Relaxed crystal structures

Cs2NaTlF6 (Fm-3m), relaxed in r2SCAN:
{"group": "Fm-3m", "cell": {"a": 8.992}, "sites": [["Cs", "8c", 0.25, 0.25, 0.25], ["Na", "4a", 0, 0, 0], ["Tl", "4b", 0.5, 0.5, 0.5], ["F", "24e", 0.2577, 0, 0]]}

Rb2NaTlF6 (Fm-3m), relaxed in r2SCAN:
{"group": "Fm-3m", "cell": {"a": 8.793}, "sites": [["Rb", "8c", 0.25, 0.25, 0.25], ["Na", "4a", 0, 0, 0], ["Tl", "4b", 0.5, 0.5, 0.5], ["F", "24e", 0.2541, 0, 0]]}

Cs2KTlF6 (Fm-3m), relaxed in r2SCAN:
{"group": "Fm-3m", "cell": {"a": 9.395}, "sites": [["Cs", "8c", 0.25, 0.25, 0.25], ["K", "4a", 0, 0, 0], ["Tl", "4b", 0.5, 0.5, 0.5], ["F", "24e", 0.2693, 0, 0]]}

Rb2LiTlF6 (Fm-3m), relaxed in r2SCAN:
{"group": "Fm-3m", "cell": {"a": 8.495}, "sites": [["Rb", "8c", 0.25, 0.25, 0.25], ["Li", "4a", 0, 0, 0], ["Tl", "4b", 0.5, 0.5, 0.5], ["F", "24e", 0.2445, 0, 0]]}

Cs2LiTlF6 (Fm-3m), relaxed in r2SCAN:
{"group": "Fm-3m", "cell": {"a": 8.764}, "sites": [["Cs", "8c", 0.25, 0.25, 0.25], ["Li", "4a", 0, 0, 0], ["Tl", "4b", 0.5, 0.5, 0.5], ["F", "24e", 0.2499, 0, 0]]}

Cs2LiTlF6 (Fm-3m), relaxed in PBEsol:
{"group": "Fm-3m", "cell": {"a": 8.736}, "sites": [["Cs", "8c", 0.25, 0.25, 0.25], ["Li", "4a", 0, 0, 0], ["Tl", "4b", 0.5, 0.5, 0.5], ["F", "24e", 0.2492, 0, 0]]}

KTl4F5 (I4/m), relaxed in r2SCAN:
{"group": "I4/m", "cell": {"a": 9.091, "c": 5.169}, "sites": [["K", "2a", 0, 0, 0], ["Tl", "8h", 0.2039, 0.4114, 0], ["F", "2b", 0, 0, 0.5], ["F", "8h", 0.2451, 0.1456, 0]]}

Rb4KF5 (I4/m), relaxed in r2SCAN:
{"group": "I4/m", "cell": {"a": 8.81, "c": 5.581}, "sites": [["K", "2a", 0, 0, 0], ["Rb", "8h", 0.2012, 0.4016, 0], ["F", "2b", 0, 0, 0.5], ["F", "8h", 0.2903, 0.0959, 0]]}

Tl2Te3 (C2/c), relaxed in r2SCAN:
{"group": "C2/c", "cell": {"a": 13.483, "b": 6.624, "c": 8.124, "beta": 106.41}, "sites": [["Tl", "8f", 0.1075, 0.8377, 0.448], ["Te", "4e", 0, 0.3564, 0.25], ["Te", "8f", 0.1809, 0.353, 0.5729]]}

Cs2LiTlF6 (P-3m1), relaxed in r2SCAN:
{"group": "P-3m1", "cell": {"a": 6.322, "c": 5.495}, "sites": [["Tl", "1a", 0, 0, 0], ["Li", "1b", 0, 0, 0.5], ["Cs", "2d", "1/3", "2/3", 0.6906], ["F", "6i", 0.1471, -0.1471, 0.2645]]}

Cs2LiTlF6 (R-3m), relaxed in r2SCAN:
{"group": "R-3m", "cell": {"a": 6.268, "c": 30.807}, "sites": [["Tl", "3a", 0, 0, 0], ["Tl", "3b", 0, 0, 0.5], ["Li", "6c", 0, 0, 0.4024], ["Cs", "6c", 0, 0, 0.1264], ["Cs", "6c", 0, 0, 0.2848], ["F", "18h", 0.1521, -0.1521, 0.4547], ["F", "18h", 0.1661, -0.1661, 0.627]]}

Cs2NaTlF6 (R-3m), relaxed in r2SCAN:
{"group": "R-3m", "cell": {"a": 6.431, "c": 31.858}, "sites": [["Tl", "3a", 0, 0, 0], ["Tl", "3b", 0, 0, 0.5], ["Na", "6c", 0, 0, 0.4051], ["Cs", "6c", 0, 0, 0.1264], ["Cs", "6c", 0, 0, 0.283], ["F", "18h", 0.1529, -0.1529, 0.4577], ["F", "18h", 0.1746, -0.1746, 0.6273]]}

Cs2LiTlF6 (C2/m), relaxed in r2SCAN:
{"group": "C2/m", "cell": {"a": 10.746, "b": 6.321, "c": 11.368, "beta": 111.47}, "sites": [["Tl", "2a", 0, 0, 0], ["Tl", "2d", 0.5, 0, 0.5], ["Li", "4i", 0.4021, 0, 0.18], ["Cs", "4i", 0.1102, 0, 0.3703], ["Cs", "4i", 0.281, 0, 0.833], ["F", "4i", 0.554, 0, 0.3307], ["F", "8j", 0.3606, 0.2432, 0.3999], ["F", "4i", 0.7912, 0, 0.8704], ["F", "8j", 0.555, 0.2515, 0.8945]]}
